Relaxed crystal structures

Mn12Ge5 (I4/m), relaxed in r2SCAN:
{"group": "I4/m", "cell": {"a": 11.26, "c": 3.75}, "sites": [["Ge", "2a", 0, 0, 0], ["Ge", "8h", 0.065, 0.2482, 0], ["Mn", "8h", 0.119, 0.4745, 0], ["Mn", "8h", 0.1766, 0.7089, 0], ["Mn", "8h", 0.3523, 0.4111, 0]]}
